Relaxed structures from a DFT study of CoH(PF3)4 adsorbed on Al/Co-terminated CoAl(110)

They can include metastable forms and reference structures, such as a clean host or a free molecule. Learned potentials proposed many of the starting structures, and made any amorphous part.

A slab (Al56Co57F12HP4), relaxed in rev-vdW-DF2 with the first 56 atoms held:
130
Lattice="13.9062 0 0 -4.6354 11.472 0 0 0 27.5" pbc="T T F"
Al 0 0 6
Al 6.953 0 6
Co 4.635 0.819 6
Co 11.589 0.819 6
Al 2.318 1.639 6
Al 9.271 1.639 6
Co 0 2.458 6
Co 6.953 2.458 6
Al 4.635 3.278 6
Al 11.589 3.278 6
Co 2.318 4.097 6
Co 9.271 4.097 6
Al 0 4.917 6
Al 6.953 4.917 6
Co -2.318 5.736 6
Co 4.635 5.736 6
Al 2.318 6.555 6
Al 9.271 6.555 6
Co 0 7.375 6
Co 6.953 7.375 6
Al -2.318 8.194 6
Al 4.635 8.194 6
Co 2.318 9.014 6
Co 9.271 9.014 6
Al 0 9.833 6
Al 6.953 9.833 6
Co -2.318 10.653 6
Co 4.635 10.653 6
Al 3.477 0 8.007
Al 10.43 0 8.007
Co 1.159 0.819 8.007
Co 8.112 0.819 8.007
Al 5.794 1.639 8.007
Al 12.747 1.639 8.007
Co 3.477 2.458 8.007
Co 10.43 2.458 8.007
Al 1.159 3.278 8.007
Al 8.112 3.278 8.007
Co -1.159 4.097 8.007
Co 5.794 4.097 8.007
Al 3.477 4.917 8.007
Al 10.43 4.917 8.007
Co 1.159 5.736 8.007
Co 8.112 5.736 8.007
Al -1.159 6.555 8.007
Al 5.794 6.555 8.007
Co 3.477 7.375 8.007
Co 10.43 7.375 8.007
Al 1.159 8.194 8.007
Al 8.112 8.194 8.007
Co -1.159 9.014 8.007
Co 5.794 9.014 8.007
Al -3.477 9.833 8.007
Al 3.477 9.833 8.007
Co 1.159 10.653 8.007
Co 8.112 10.653 8.007
Al 0 0 10.015
Al 6.953 0 10.015
Co 4.636 0.82 9.995
Co 11.589 0.82 9.995
Al 2.318 1.639 10.015
Al 9.271 1.639 10.016
Co 0 2.458 9.993
Co 6.953 2.458 9.994
Al 4.636 3.278 10.015
Al 11.59 3.279 10.017
Co 2.317 4.097 9.995
Co 9.271 4.097 9.994
Al -0.002 4.916 10.018
Al 6.952 4.916 10.015
Co -2.318 5.737 9.992
Co 4.635 5.736 9.994
Al 2.317 6.555 10.016
Al 9.27 6.556 10.014
Co 0 7.375 9.994
Co 6.953 7.375 9.995
Al -2.318 8.195 10.014
Al 4.635 8.194 10.015
Co 2.318 9.014 9.994
Co 9.27 9.014 9.994
Al 0.001 9.834 10.015
Al 6.953 9.833 10.015
Co -2.317 10.653 9.994
Co 4.635 10.652 9.994
Co 1.16 0.819 11.936
Co 8.111 0.819 11.937
Co 3.476 2.459 11.937
Co 10.431 2.459 11.939
Co -1.16 4.099 11.95
Co 5.794 4.097 11.939
Co 1.158 5.734 11.939
Co 8.111 5.735 11.936
Co 3.477 7.375 11.938
Co 10.429 7.376 11.934
Co -1.158 9.015 11.937
Co 5.794 9.013 11.938
Co 1.159 10.653 11.938
Co 8.112 10.653 11.937
Al 3.477 0.001 12.133
Al 5.794 1.639 12.133
Al 12.751 1.64 12.129
Al 1.157 3.275 12.129
Al 8.111 3.278 12.131
Al 3.477 4.916 12.13
Al 10.43 4.917 12.122
Al -1.16 6.555 12.123
Al 5.794 6.555 12.133
Al 1.159 8.195 12.132
Al 8.111 8.195 12.131
Al -3.477 9.834 12.131
Al 3.476 9.833 12.132
Al 5.794 11.471 12.129
H -1.488 4.467 15.069
F 12.349 1.532 15.423
F 10.203 2.55 15.413
F 1.288 3.52 15.421
F 1.076 5.886 15.421
F 9.907 6 15.453
F -2.051 7.357 15.462
P 11.547 2.625 16.238
P 0.54 4.647 16.24
P 11.252 6.141 16.269
Co -1.488 4.465 16.578
F 11.108 1.705 17.446
F 1.555 4.736 17.45
F 10.675 6.962 17.491
P -1.479 4.448 18.654
F -0.689 3.314 19.403
F 11.061 4.324 19.421
F -0.892 5.686 19.424

A slab (Al56Co57F12HP4), relaxed in rev-vdW-DF2 with the first 56 atoms held:
130
Lattice="13.9062 0 0 -4.6354 11.472 0 0 0 27.5" pbc="T T F"
Al 0 0 6
Al 6.953 0 6
Co 4.635 0.819 6
Co 11.589 0.819 6
Al 2.318 1.639 6
Al 9.271 1.639 6
Co 0 2.458 6
Co 6.953 2.458 6
Al 4.635 3.278 6
Al 11.589 3.278 6
Co 2.318 4.097 6
Co 9.271 4.097 6
Al 0 4.917 6
Al 6.953 4.917 6
Co -2.318 5.736 6
Co 4.635 5.736 6
Al 2.318 6.555 6
Al 9.271 6.555 6
Co 0 7.375 6
Co 6.953 7.375 6
Al -2.318 8.194 6
Al 4.635 8.194 6
Co 2.318 9.014 6
Co 9.271 9.014 6
Al 0 9.833 6
Al 6.953 9.833 6
Co -2.318 10.653 6
Co 4.635 10.653 6
Al 3.477 0 8.007
Al 10.43 0 8.007
Co 1.159 0.819 8.007
Co 8.112 0.819 8.007
Al 5.794 1.639 8.007
Al 12.747 1.639 8.007
Co 3.477 2.458 8.007
Co 10.43 2.458 8.007
Al 1.159 3.278 8.007
Al 8.112 3.278 8.007
Co -1.159 4.097 8.007
Co 5.794 4.097 8.007
Al 3.477 4.917 8.007
Al 10.43 4.917 8.007
Co 1.159 5.736 8.007
Co 8.112 5.736 8.007
Al -1.159 6.555 8.007
Al 5.794 6.555 8.007
Co 3.477 7.375 8.007
Co 10.43 7.375 8.007
Al 1.159 8.194 8.007
Al 8.112 8.194 8.007
Co -1.159 9.014 8.007
Co 5.794 9.014 8.007
Al -3.477 9.833 8.007
Al 3.477 9.833 8.007
Co 1.159 10.653 8.007
Co 8.112 10.653 8.007
Al 0.002 0.001 10.018
Al 6.954 0 10.015
Co 4.635 0.82 9.994
Co 11.589 0.82 9.995
Al 2.316 1.638 10.018
Al 9.271 1.639 10.015
Co 0 2.458 9.993
Co 6.953 2.458 9.995
Al 4.635 3.278 10.016
Al 11.588 3.278 10.014
Co 2.317 4.097 9.995
Co 9.27 4.097 9.995
Al 0 4.917 10.015
Al 6.953 4.917 10.015
Co -2.318 5.736 9.994
Co 4.636 5.736 9.994
Al 2.318 6.556 10.015
Al 9.27 6.555 10.015
Co 0 7.375 9.994
Co 6.953 7.375 9.994
Al -2.318 8.193 10.014
Al 4.635 8.194 10.015
Co 2.318 9.014 9.995
Co 9.271 9.014 9.994
Al 0.001 9.833 10.014
Al 6.954 9.834 10.016
Co -2.317 10.652 9.992
Co 4.635 10.653 9.994
Co 8.111 0.82 11.939
Co 3.474 2.458 11.94
Co 10.43 2.459 11.937
Co -1.16 4.098 11.936
Co 5.795 4.098 11.938
Co 1.159 5.736 11.937
Co 8.112 5.736 11.939
Co 3.477 7.375 11.938
Co 10.429 7.375 11.936
Co -1.158 9.013 11.934
Co 5.794 9.014 11.937
Co 1.16 10.654 11.937
Co 8.113 10.654 11.94
Co 1.159 0.818 11.951
Al 3.476 0 12.123
Al 10.428 0.001 12.129
Al 5.795 1.639 12.132
Al 12.749 1.642 12.128
Al 1.155 3.277 12.128
Al 8.112 3.278 12.133
Al 3.477 4.918 12.13
Al 10.429 4.917 12.133
Al -1.159 6.555 12.131
Al 5.794 6.556 12.132
Al 1.159 8.195 12.132
Al 8.112 8.193 12.131
Al -3.476 9.834 12.122
Al 3.477 9.834 12.133
H 1.349 0.455 15.067
F 12.456 1.347 15.425
F 3.535 2.416 15.43
F 1.368 3.388 15.409
F 8.087 10.459 15.408
F -2.651 9.056 15.451
F -0.735 10.46 15.461
P 13.23 0.231 16.236
P 2.182 2.315 16.238
P -2.082 10.282 16.268
Co 1.347 0.458 16.576
F 12.217 0.111 17.445
F 2.586 3.25 17.448
F -1.493 9.47 17.49
P 1.333 0.473 18.652
F 2.692 0.643 19.422
F 0.504 1.579 19.4
F -3.849 10.687 19.42

A slab (Al56Co57F12HP4), relaxed in rev-vdW-DF2 with the first 56 atoms held:
130
Lattice="13.9062 0 0 -4.6354 11.472 0 0 0 27.5" pbc="T T F"
Al 0 0 6
Al 6.953 0 6
Co 4.635 0.819 6
Co 11.589 0.819 6
Al 2.318 1.639 6
Al 9.271 1.639 6
Co 0 2.458 6
Co 6.953 2.458 6
Al 4.635 3.278 6
Al 11.589 3.278 6
Co 2.318 4.097 6
Co 9.271 4.097 6
Al 0 4.917 6
Al 6.953 4.917 6
Co -2.318 5.736 6
Co 4.635 5.736 6
Al 2.318 6.555 6
Al 9.271 6.555 6
Co 0 7.375 6
Co 6.953 7.375 6
Al -2.318 8.194 6
Al 4.635 8.194 6
Co 2.318 9.014 6
Co 9.271 9.014 6
Al 0 9.833 6
Al 6.953 9.833 6
Co -2.318 10.653 6
Co 4.635 10.653 6
Al 3.477 0 8.007
Al 10.43 0 8.007
Co 1.159 0.819 8.007
Co 8.112 0.819 8.007
Al 5.794 1.639 8.007
Al 12.747 1.639 8.007
Co 3.477 2.458 8.007
Co 10.43 2.458 8.007
Al 1.159 3.278 8.007
Al 8.112 3.278 8.007
Co -1.159 4.097 8.007
Co 5.794 4.097 8.007
Al 3.477 4.917 8.007
Al 10.43 4.917 8.007
Co 1.159 5.736 8.007
Co 8.112 5.736 8.007
Al -1.159 6.555 8.007
Al 5.794 6.555 8.007
Co 3.477 7.375 8.007
Co 10.43 7.375 8.007
Al 1.159 8.194 8.007
Al 8.112 8.194 8.007
Co -1.159 9.014 8.007
Co 5.794 9.014 8.007
Al -3.477 9.833 8.007
Al 3.477 9.833 8.007
Co 1.159 10.653 8.007
Co 8.112 10.653 8.007
Al 0 -0.001 10.015
Al 6.954 0 10.016
Co 4.636 0.819 9.994
Co 11.589 0.819 9.995
Al 2.318 1.639 10.015
Al 9.271 1.639 10.015
Co 0 2.458 9.994
Co 6.953 2.458 9.994
Al 4.636 3.277 10.013
Al 11.589 3.277 10.015
Co 2.317 4.097 9.993
Co 9.271 4.097 9.994
Al 0 4.917 10.015
Al 6.953 4.916 10.015
Co -2.318 5.736 9.994
Co 4.635 5.736 9.993
Al 2.317 6.556 10.015
Al 9.271 6.555 10.015
Co 0 7.375 9.995
Co 6.953 7.375 9.994
Al -2.318 8.194 10.016
Al 4.636 8.194 10.015
Co 2.318 9.014 9.995
Co 9.271 9.013 9.995
Al 0 9.833 10.015
Al 6.953 9.833 10.016
Co -2.318 10.652 9.994
Co 4.636 10.652 9.995
Co 1.159 0.818 11.935
Co 8.113 0.819 11.938
Co 3.479 2.46 11.937
Co 10.43 2.458 11.938
Co -1.158 4.096 11.937
Co 5.792 4.095 11.937
Co 1.158 5.735 11.938
Co 8.113 5.736 11.936
Co 3.477 7.375 11.939
Co 10.429 7.374 11.938
Co -1.159 9.014 11.939
Co 5.794 9.012 11.938
Co 1.159 10.653 11.939
Co 8.112 10.652 11.938
Al 3.477 0 12.13
Al 10.43 -0.001 12.132
Al 5.795 1.637 12.132
Al 12.747 1.639 12.133
Al 1.159 3.277 12.125
Al 8.113 3.277 12.13
Al 3.478 4.915 12.121
Al 10.43 4.916 12.133
Al -1.161 6.555 12.132
Al 5.795 6.554 12.128
Al 1.158 8.196 12.127
Al 8.111 8.194 12.134
Al -3.477 9.832 12.133
Al 3.477 9.834 12.133
H 3.676 4.252 15.104
F 1.178 5.824 15.412
F 3.549 1.328 15.486
F 1.416 2.374 15.453
F 6.424 3.295 15.475
F 6.241 5.663 15.484
F 3.137 7.167 15.47
P 2.758 2.437 16.284
P 5.684 4.426 16.292
P 2.503 5.957 16.261
Co 3.649 4.272 16.608
F 2.298 1.538 17.5
F 6.688 4.499 17.512
F 1.902 6.782 17.469
P 3.633 4.285 18.683
F 2.257 4.197 19.437
F 4.234 5.523 19.442
F 4.394 3.148 19.457

A slab (Al56Co57F12HP4), relaxed in rev-vdW-DF2 with the first 56 atoms held:
130
Lattice="13.9062 0 0 -4.6354 11.472 0 0 0 27.5" pbc="T T F"
Al 0 0 6
Al 6.953 0 6
Co 4.635 0.819 6
Co 11.589 0.819 6
Al 2.318 1.639 6
Al 9.271 1.639 6
Co 0 2.458 6
Co 6.953 2.458 6
Al 4.635 3.278 6
Al 11.589 3.278 6
Co 2.318 4.097 6
Co 9.271 4.097 6
Al 0 4.917 6
Al 6.953 4.917 6
Co -2.318 5.736 6
Co 4.635 5.736 6
Al 2.318 6.555 6
Al 9.271 6.555 6
Co 0 7.375 6
Co 6.953 7.375 6
Al -2.318 8.194 6
Al 4.635 8.194 6
Co 2.318 9.014 6
Co 9.271 9.014 6
Al 0 9.833 6
Al 6.953 9.833 6
Co -2.318 10.653 6
Co 4.635 10.653 6
Al 3.477 0 8.007
Al 10.43 0 8.007
Co 1.159 0.819 8.007
Co 8.112 0.819 8.007
Al 5.794 1.639 8.007
Al 12.747 1.639 8.007
Co 3.477 2.458 8.007
Co 10.43 2.458 8.007
Al 1.159 3.278 8.007
Al 8.112 3.278 8.007
Co -1.159 4.097 8.007
Co 5.794 4.097 8.007
Al 3.477 4.917 8.007
Al 10.43 4.917 8.007
Co 1.159 5.736 8.007
Co 8.112 5.736 8.007
Al -1.159 6.555 8.007
Al 5.794 6.555 8.007
Co 3.477 7.375 8.007
Co 10.43 7.375 8.007
Al 1.159 8.194 8.007
Al 8.112 8.194 8.007
Co -1.159 9.014 8.007
Co 5.794 9.014 8.007
Al -3.477 9.833 8.007
Al 3.477 9.833 8.007
Co 1.159 10.653 8.007
Co 8.112 10.653 8.007
Al 0 0 10.016
Al 6.954 0 10.015
Co 4.635 0.819 9.994
Co 11.589 0.819 9.995
Al 2.318 1.639 10.016
Al 9.271 1.639 10.014
Co 0 2.458 9.994
Co 6.953 2.459 9.993
Al 4.635 3.278 10.015
Al 11.588 3.278 10.015
Co 2.318 4.097 9.995
Co 9.27 4.098 9.993
Al 0 4.917 10.015
Al 6.953 4.917 10.015
Co -2.317 5.736 9.994
Co 4.635 5.736 9.995
Al 2.317 6.555 10.016
Al 9.271 6.556 10.015
Co 0 7.375 9.995
Co 6.953 7.375 9.994
Al -2.318 8.195 10.016
Al 4.635 8.195 10.016
Co 2.318 9.013 9.995
Co 9.271 9.014 9.995
Al 0 9.833 10.015
Al 6.953 9.833 10.016
Co -2.317 10.653 9.995
Co 4.636 10.652 9.995
Co 1.159 0.82 11.939
Co 8.115 0.821 11.938
Co 3.477 2.458 11.938
Co 10.427 2.457 11.938
Co -1.158 4.098 11.937
Co 5.794 4.097 11.939
Co 1.158 5.736 11.939
Co 8.112 5.737 11.939
Co 3.476 7.375 11.939
Co 10.43 7.375 11.938
Co -1.159 9.014 11.939
Co 5.794 9.014 11.939
Co 1.158 10.652 11.936
Co 8.113 10.653 11.939
Al 3.477 0 12.133
Al 10.431 -0.001 12.133
Al 5.794 1.638 12.127
Al 12.748 1.639 12.13
Al 1.159 3.277 12.133
Al 8.113 3.277 12.123
Al 3.475 4.917 12.132
Al 10.43 4.917 12.126
Al -1.159 6.556 12.133
Al 5.793 6.558 12.126
Al 1.158 8.194 12.133
Al 8.112 8.196 12.132
Al -3.476 9.833 12.133
Al 3.477 9.833 12.131
H 8.472 2.897 15.105
F 5.953 4.448 15.438
F 7.91 5.796 15.43
F 6.23 1.009 15.456
F 11.231 1.944 15.493
F 11.038 4.313 15.473
F 3.734 11.448 15.488
P 7.572 1.08 16.287
P 10.485 3.081 16.295
P 7.295 4.598 16.255
Co 8.451 2.921 16.609
F 7.116 0.178 17.503
F 11.486 3.174 17.515
F 6.717 5.444 17.461
P 8.433 2.938 18.684
F 7.057 2.84 19.436
F 9.023 4.183 19.441
F 9.202 1.809 19.461
